Relaxed structures from a DFT study of As on P's site at the Ga core of the Lomer edge dislocation in GaP (F-43m)

They can include metastable forms and reference structures, such as a clean host or a free molecule. Learned potentials proposed many of the starting structures, and made any amorphous part.

The defect in the perfect supercell (AsGa288P287), relaxed in r2SCAN:
576
Lattice="20.0321 -18.8864 0 20.0321 18.8864 0 0 0 15.4207" pbc="T T T"
P 20.033 -16.524 0
Ga 22.259 -15.738 0
P 15.58 -13.376 0
P 22.258 -13.377 0
Ga 17.806 -12.59 0
Ga 24.483 -12.591 0
P 11.128 -10.229 0
P 17.806 -10.229 0
P 24.482 -10.23 0
Ga 13.354 -9.443 0
Ga 20.032 -9.443 0
Ga 26.708 -9.444 0
P 13.354 -7.082 0
P 20.031 -7.082 0
P 26.708 -7.083 0
Ga 8.903 -6.295 0
Ga 15.58 -6.295 0
Ga 22.257 -6.295 0
Ga 28.935 -6.296 0.002
P 8.903 -3.934 0
P 15.58 -3.935 0
P 22.255 -3.935 0
P 28.918 -3.934 0.009
P 35.629 -3.934 0.009
Ga 4.453 -3.147 0
Ga 11.129 -3.148 0
Ga 17.805 -3.148 0
Ga 24.481 -3.147 0
P 4.452 -0.787 0
P 11.129 -0.787 0
P 17.806 -0.787 0
P 24.482 -0.786 0
P 31.155 -0.771 0.009
P 37.841 -0.785 0
Ga 0.002 0.001 0
Ga 6.678 0 0
Ga 13.354 0 0
Ga 20.031 0 0
Ga 26.708 0.001 0.001
Ga 33.388 0.001 0.002
P 6.677 2.36 0
P 13.355 2.36 0
P 20.032 2.361 0
P 26.708 2.362 0
P 33.387 2.363 0
Ga 8.903 3.147 0
Ga 15.581 3.146 0
Ga 22.257 3.148 0
Ga 35.613 3.15 0
Ga 28.934 3.15 0
P 8.902 5.507 0
P 15.581 5.507 0
P 22.257 5.509 0
P 28.934 5.511 0
Ga 11.129 6.293 0
Ga 17.806 6.295 0
Ga 24.483 6.296 0
Ga 31.16 6.296 0
P 11.129 8.653 0
P 17.806 8.656 0
P 24.483 8.657 0
Ga 13.358 9.432 0.006
Ga 20.032 9.443 0
Ga 26.709 9.444 0
P 13.36 11.789 0.008
P 20.033 11.804 0
P 26.709 11.805 0
Ga 15.582 12.59 -0.001
Ga 22.259 12.591 0
P 22.26 14.952 0
Ga 17.819 15.739 0.006
Ga 31.13 -3.126 0.051
Ga 18.919 -15.738 1.928
P 18.919 -13.377 1.928
P 25.596 -13.378 1.928
Ga 14.467 -12.59 1.928
Ga 21.145 -12.591 1.928
P 14.467 -10.229 1.928
P 21.144 -10.23 1.928
P 27.822 -10.23 1.928
Ga 10.016 -9.443 1.927
Ga 16.693 -9.443 1.928
Ga 23.37 -9.443 1.928
P 10.016 -7.082 1.927
P 16.693 -7.082 1.927
P 23.369 -7.083 1.928
P 30.047 -7.083 1.929
Ga 12.242 -6.295 1.927
Ga 18.918 -6.295 1.927
Ga 25.594 -6.296 1.928
Ga 32.272 -6.297 1.928
P 5.565 -3.934 1.928
P 12.242 -3.935 1.927
P 18.918 -3.935 1.927
P 25.587 -3.935 1.931
P 32.274 -3.934 1.943
Ga 7.791 -3.147 1.928
Ga 14.467 -3.148 1.927
Ga 21.143 -3.148 1.927
Ga 27.809 -3.147 1.934
Ga 34.501 -3.145 1.928
P 1.115 -0.786 1.928
P 7.791 -0.787 1.928
P 14.467 -0.787 1.927
P 21.144 -0.787 1.927
P 27.819 -0.785 1.929
P 34.5 -0.785 1.929
Ga 3.34 0.001 1.928
Ga 10.016 0 1.928
Ga 16.693 -0.001 1.927
Ga 23.369 0.001 1.928
Ga 30.043 0.012 1.934
Ga 36.727 0.001 1.927
P 3.339 2.361 1.928
P 10.016 2.36 1.928
P 16.693 2.36 1.927
P 23.37 2.361 1.927
P 30.045 2.37 1.931
P 36.725 2.362 1.928
Ga 5.565 3.148 1.928
Ga 12.242 3.146 1.928
Ga 18.919 3.148 1.927
Ga 25.595 3.149 1.928
Ga 32.273 3.15 1.928
P 12.242 5.507 1.928
P 18.919 5.508 1.927
P 25.596 5.51 1.927
P 32.273 5.51 1.928
Ga 7.79 6.295 1.928
Ga 14.469 6.29 1.93
Ga 21.145 6.296 1.927
Ga 27.821 6.297 1.927
P 14.471 8.649 1.932
P 21.145 8.656 1.927
P 27.822 8.658 1.927
Ga 10.016 9.442 1.927
Ga 16.694 9.442 1.928
Ga 23.371 9.444 1.927
P 16.695 11.803 1.928
P 23.371 11.805 1.927
Ga 18.921 12.591 1.928
Ga 25.597 12.592 1.927
P 18.927 14.952 1.932
Ga 21.151 15.739 1.93
P 20.032 -16.525 3.855
Ga 22.258 -15.738 3.855
P 15.58 -13.377 3.855
P 22.258 -13.378 3.855
Ga 17.806 -12.591 3.855
Ga 24.483 -12.591 3.855
P 11.128 -10.229 3.855
P 17.805 -10.23 3.855
P 24.483 -10.23 3.855
Ga 13.354 -9.443 3.855
Ga 20.031 -9.443 3.855
Ga 26.709 -9.443 3.855
P 13.354 -7.082 3.855
P 20.031 -7.083 3.855
P 26.708 -7.082 3.855
Ga 8.903 -6.295 3.855
Ga 15.58 -6.295 3.855
Ga 22.256 -6.296 3.855
Ga 28.934 -6.294 3.856
P 8.904 -3.934 3.855
P 15.579 -3.935 3.855
P 22.253 -3.935 3.856
P 28.932 -3.933 3.856
P 35.614 -3.934 3.855
Ga 4.454 -3.147 3.856
Ga 11.129 -3.148 3.855
Ga 17.805 -3.148 3.855
Ga 24.477 -3.147 3.858
Ga 31.159 -3.147 3.863
P 4.453 -0.786 3.855
P 11.129 -0.787 3.855
P 17.806 -0.788 3.855
P 24.481 -0.786 3.856
P 31.159 -0.785 3.856
P 37.839 -0.787 3.855
Ga 0.001 0 3.855
Ga 6.678 0 3.855
Ga 13.355 -0.001 3.855
Ga 20.031 0 3.855
Ga 26.706 0.002 3.856
Ga 33.385 0.001 3.856
P 6.678 2.361 3.855
P 13.355 2.36 3.855
P 20.032 2.361 3.855
P 26.707 2.363 3.856
P 33.386 2.362 3.855
Ga 8.903 3.148 3.855
Ga 15.581 3.145 3.856
Ga 22.257 3.148 3.855
Ga 35.612 3.148 3.855
Ga 28.932 3.153 3.858
P 8.903 5.508 3.855
P 15.582 5.505 3.857
P 22.257 5.509 3.855
P 28.933 5.513 3.856
Ga 11.129 6.295 3.855
Ga 17.807 6.295 3.855
Ga 24.483 6.296 3.855
Ga 31.16 6.297 3.855
P 11.129 8.656 3.855
P 17.807 8.656 3.856
P 24.483 8.657 3.855
Ga 13.355 9.442 3.855
Ga 20.033 9.443 3.855
Ga 26.709 9.445 3.855
P 13.355 11.803 3.855
P 20.033 11.804 3.856
P 26.71 11.805 3.855
Ga 15.581 12.591 3.855
Ga 22.259 12.591 3.855
P 22.262 14.952 3.857
Ga 17.808 15.739 3.856
Ga 18.919 -15.738 5.783
P 18.919 -13.378 5.783
P 25.596 -13.378 5.783
Ga 14.467 -12.591 5.783
Ga 21.145 -12.591 5.783
P 14.467 -10.23 5.783
P 21.144 -10.23 5.783
P 27.822 -10.23 5.783
Ga 10.016 -9.442 5.783
Ga 16.693 -9.443 5.783
Ga 23.37 -9.443 5.783
P 10.016 -7.082 5.783
P 16.692 -7.082 5.783
P 23.369 -7.082 5.783
P 30.048 -7.082 5.783
Ga 12.242 -6.295 5.783
Ga 18.918 -6.296 5.783
Ga 25.595 -6.295 5.783
Ga 32.274 -6.297 5.783
P 5.567 -3.934 5.783
P 12.242 -3.935 5.783
P 18.916 -3.935 5.783
P 25.593 -3.934 5.783
P 32.275 -3.935 5.783
Ga 7.792 -3.147 5.783
Ga 14.467 -3.148 5.783
Ga 21.14 -3.147 5.783
Ga 27.819 -3.147 5.783
Ga 34.501 -3.147 5.783
P 1.114 -0.787 5.783
P 7.791 -0.787 5.783
P 14.467 -0.787 5.783
P 21.143 -0.787 5.783
P 27.82 -0.786 5.783
P 34.499 -0.786 5.783
Ga 3.34 0.001 5.783
Ga 10.017 0 5.783
Ga 16.693 -0.002 5.783
Ga 23.368 0.001 5.783
Ga 30.046 0.003 5.783
Ga 36.725 0 5.783
P 3.339 2.361 5.783
P 10.016 2.361 5.783
P 16.694 2.358 5.783
P 23.369 2.362 5.783
P 30.046 2.364 5.783
P 36.725 2.361 5.783
Ga 5.565 3.148 5.783
Ga 12.242 3.147 5.783
Ga 18.919 3.147 5.783
Ga 25.594 3.15 5.783
Ga 32.273 3.149 5.783
P 12.242 5.508 5.783
P 18.92 5.508 5.783
P 25.595 5.51 5.783
P 32.273 5.51 5.783
Ga 7.79 6.296 5.783
Ga 14.468 6.294 5.783
Ga 21.145 6.295 5.783
Ga 27.82 6.299 5.783
P 14.468 8.655 5.783
P 21.146 8.656 5.783
P 27.821 8.659 5.783
Ga 10.016 9.443 5.783
Ga 16.694 9.443 5.783
Ga 23.371 9.444 5.783
P 16.694 11.804 5.783
P 23.372 11.804 5.783
Ga 18.92 12.591 5.783
Ga 25.597 12.591 5.783
P 18.921 14.952 5.783
Ga 21.147 15.739 5.783
P 20.032 -16.525 7.71
Ga 22.258 -15.738 7.71
P 15.58 -13.377 7.71
P 22.258 -13.378 7.71
Ga 17.806 -12.591 7.71
Ga 24.483 -12.591 7.71
P 11.128 -10.229 7.71
P 17.805 -10.23 7.71
P 24.483 -10.23 7.71
Ga 13.354 -9.443 7.71
Ga 20.031 -9.443 7.71
Ga 26.709 -9.443 7.71
P 13.354 -7.082 7.71
P 20.031 -7.083 7.71
P 26.708 -7.082 7.71
Ga 8.903 -6.295 7.71
Ga 15.58 -6.295 7.71
Ga 22.256 -6.296 7.71
Ga 28.934 -6.294 7.71
P 8.904 -3.934 7.71
P 15.579 -3.935 7.711
P 22.253 -3.935 7.709
P 28.932 -3.933 7.71
P 35.614 -3.934 7.71
Ga 4.454 -3.147 7.709
Ga 11.129 -3.148 7.71
Ga 17.805 -3.148 7.711
Ga 24.477 -3.147 7.708
Ga 31.159 -3.147 7.702
P 4.453 -0.786 7.71
P 11.129 -0.787 7.71
P 17.806 -0.788 7.711
P 24.481 -0.786 7.71
P 31.159 -0.785 7.709
P 37.839 -0.787 7.71
Ga 0.001 0.001 7.71
Ga 6.678 0 7.71
Ga 13.355 -0.001 7.71
Ga 20.031 0 7.71
Ga 26.707 0.002 7.71
Ga 33.385 0.001 7.71
P 6.678 2.361 7.71
P 13.355 2.36 7.71
P 20.032 2.361 7.711
P 26.707 2.363 7.71
P 33.386 2.362 7.71
Ga 8.903 3.148 7.71
Ga 15.581 3.145 7.71
Ga 22.257 3.148 7.711
Ga 35.612 3.148 7.71
Ga 28.932 3.153 7.708
P 8.903 5.508 7.71
P 15.582 5.505 7.709
P 22.257 5.509 7.711
P 28.933 5.513 7.709
Ga 11.129 6.295 7.71
Ga 17.807 6.295 7.71
Ga 24.483 6.296 7.711
Ga 31.16 6.297 7.71
P 11.129 8.656 7.71
P 17.807 8.656 7.71
P 24.483 8.657 7.711
Ga 13.355 9.442 7.71
Ga 20.033 9.443 7.71
Ga 26.709 9.445 7.711
P 13.355 11.803 7.71
P 20.033 11.804 7.71
P 26.71 11.805 7.711
Ga 15.581 12.591 7.71
Ga 22.259 12.591 7.71
P 22.262 14.952 7.709
Ga 17.808 15.739 7.71
Ga 18.919 -15.738 9.638
P 18.919 -13.377 9.638
P 25.596 -13.378 9.638
Ga 14.467 -12.59 9.638
Ga 21.145 -12.591 9.638
P 14.467 -10.229 9.638
P 21.144 -10.23 9.638
P 27.822 -10.23 9.638
Ga 10.016 -9.443 9.638
Ga 16.693 -9.443 9.638
Ga 23.37 -9.443 9.638
P 10.016 -7.082 9.638
P 16.693 -7.082 9.638
P 23.369 -7.083 9.638
P 30.047 -7.083 9.637
Ga 12.242 -6.295 9.638
Ga 18.918 -6.295 9.638
Ga 25.594 -6.296 9.637
Ga 32.272 -6.297 9.637
P 5.565 -3.934 9.638
P 12.242 -3.935 9.638
P 18.918 -3.935 9.638
P 25.587 -3.935 9.635
P 32.274 -3.934 9.623
Ga 7.791 -3.147 9.638
Ga 14.467 -3.148 9.638
Ga 21.143 -3.147 9.638
Ga 27.809 -3.147 9.632
Ga 34.501 -3.145 9.638
P 1.115 -0.786 9.637
P 7.791 -0.787 9.638
P 14.467 -0.787 9.638
P 21.144 -0.787 9.638
P 27.82 -0.785 9.636
P 34.5 -0.785 9.637
Ga 3.34 0.001 9.637
Ga 10.016 0 9.638
Ga 16.693 -0.001 9.638
Ga 23.369 0.001 9.638
Ga 30.043 0.012 9.632
Ga 36.727 0.001 9.638
P 3.339 2.361 9.638
P 10.016 2.36 9.638
P 16.693 2.36 9.638
P 23.37 2.361 9.638
P 30.045 2.369 9.635
P 36.725 2.362 9.638
Ga 5.565 3.148 9.638
Ga 12.242 3.146 9.638
Ga 18.919 3.148 9.638
Ga 25.595 3.149 9.638
Ga 32.273 3.15 9.637
P 12.242 5.507 9.637
P 18.919 5.508 9.638
P 25.596 5.51 9.638
P 32.273 5.51 9.638
Ga 7.79 6.295 9.638
Ga 14.469 6.29 9.636
Ga 21.145 6.296 9.638
Ga 27.821 6.297 9.638
P 14.471 8.649 9.633
P 21.145 8.656 9.638
P 27.822 8.658 9.638
Ga 10.016 9.442 9.638
Ga 16.694 9.442 9.637
Ga 23.37 9.444 9.638
P 16.694 11.803 9.638
P 23.371 11.805 9.638
Ga 18.921 12.591 9.637
Ga 25.597 12.592 9.638
P 18.927 14.951 9.633
Ga 21.151 15.739 9.636
Ga 31.13 -3.126 11.515
P 20.033 -16.524 11.565
Ga 22.259 -15.738 11.565
P 15.58 -13.376 11.565
P 22.258 -13.377 11.565
Ga 17.806 -12.59 11.565
Ga 24.483 -12.591 11.565
P 11.129 -10.229 11.566
P 17.806 -10.229 11.565
P 24.482 -10.23 11.565
Ga 13.354 -9.443 11.566
Ga 20.032 -9.443 11.566
Ga 26.708 -9.444 11.565
P 13.354 -7.082 11.566
P 20.031 -7.082 11.566
P 26.708 -7.083 11.565
Ga 8.903 -6.295 11.566
Ga 15.58 -6.295 11.566
Ga 22.257 -6.295 11.566
Ga 28.935 -6.296 11.564
P 8.903 -3.934 11.566
P 15.58 -3.935 11.566
P 22.255 -3.935 11.566
P 28.919 -3.934 11.557
P 35.629 -3.934 11.557
Ga 4.453 -3.147 11.565
Ga 11.129 -3.148 11.566
Ga 17.805 -3.148 11.566
Ga 24.481 -3.147 11.566
P 4.452 -0.787 11.565
P 11.129 -0.787 11.565
P 17.806 -0.787 11.566
P 24.482 -0.787 11.565
P 31.155 -0.772 11.557
P 37.841 -0.785 11.565
Ga 0.002 0.001 11.565
Ga 6.678 0 11.565
Ga 13.355 0 11.566
Ga 20.031 0 11.566
Ga 26.708 0.001 11.565
Ga 33.388 0.001 11.564
P 6.677 2.36 11.565
P 13.355 2.36 11.565
P 20.032 2.361 11.566
P 26.708 2.362 11.565
P 33.387 2.363 11.565
Ga 8.903 3.147 11.565
Ga 15.581 3.146 11.566
Ga 22.257 3.148 11.566
Ga 35.613 3.15 11.565
Ga 28.934 3.15 11.566
P 8.902 5.507 11.565
P 15.581 5.507 11.565
P 22.257 5.509 11.566
P 28.934 5.511 11.566
Ga 11.129 6.293 11.565
Ga 17.806 6.295 11.565
Ga 24.483 6.296 11.566
Ga 31.16 6.296 11.566
P 11.129 8.653 11.565
P 17.806 8.656 11.565
P 24.483 8.657 11.566
Ga 13.358 9.432 11.559
Ga 20.032 9.443 11.566
Ga 26.709 9.444 11.566
P 13.36 11.789 11.557
P 20.033 11.804 11.565
P 26.709 11.805 11.566
Ga 15.582 12.59 11.566
Ga 22.259 12.591 11.565
P 22.26 14.952 11.565
Ga 17.819 15.739 11.559
Ga 18.923 -15.734 13.493
P 18.921 -13.374 13.493
P 25.594 -13.38 13.493
Ga 14.467 -12.59 13.493
Ga 21.146 -12.589 13.493
P 14.467 -10.23 13.493
P 21.145 -10.229 13.493
P 27.816 -10.237 13.493
Ga 10.016 -9.443 13.493
Ga 16.693 -9.443 13.493
Ga 23.371 -9.443 13.493
P 10.016 -7.082 13.493
P 16.693 -7.082 13.493
P 23.37 -7.082 13.493
P 30.037 -7.098 13.493
Ga 32.273 -6.359 13.493
Ga 12.242 -6.295 13.493
Ga 18.918 -6.295 13.493
Ga 25.596 -6.295 13.493
P 5.565 -3.934 13.493
P 12.242 -3.935 13.493
P 18.918 -3.935 13.493
P 25.595 -3.934 13.493
As 32.274 -3.935 13.493
Ga 7.791 -3.147 13.493
Ga 14.467 -3.148 13.493
Ga 21.143 -3.148 13.493
Ga 27.82 -3.145 13.493
Ga 34.56 -3.126 13.493
P 1.114 -0.787 13.493
P 7.79 -0.787 13.493
P 14.467 -0.787 13.493
P 21.144 -0.787 13.493
P 27.82 -0.785 13.493
P 34.51 -0.772 13.493
Ga 3.339 0 13.493
Ga 10.016 0 13.493
Ga 16.693 -0.001 13.493
Ga 23.37 0.001 13.493
Ga 30.045 0.002 13.493
Ga 36.734 0.011 13.493
P 3.338 2.36 13.493
P 10.016 2.36 13.493
P 16.693 2.36 13.493
P 23.37 2.361 13.493
P 30.047 2.363 13.493
P 36.73 2.369 13.493
Ga 5.564 3.146 13.493
Ga 12.242 3.147 13.493
Ga 18.919 3.148 13.493
Ga 25.596 3.148 13.493
Ga 32.273 3.149 13.493
P 12.242 5.507 13.493
P 18.919 5.508 13.493
P 25.596 5.509 13.493
P 32.273 5.509 13.493
Ga 7.787 6.29 13.493
Ga 14.468 6.293 13.493
Ga 21.145 6.296 13.493
Ga 27.821 6.297 13.493
P 14.468 8.653 13.493
P 21.145 8.656 13.493
P 27.822 8.658 13.493
Ga 10.008 9.432 13.493
Ga 16.693 9.442 13.493
Ga 23.371 9.444 13.493
P 16.695 11.803 13.493
P 23.371 11.805 13.493
Ga 18.921 12.592 13.493
Ga 25.597 12.592 13.493
P 18.923 14.953 13.493
Ga 21.148 15.739 13.493
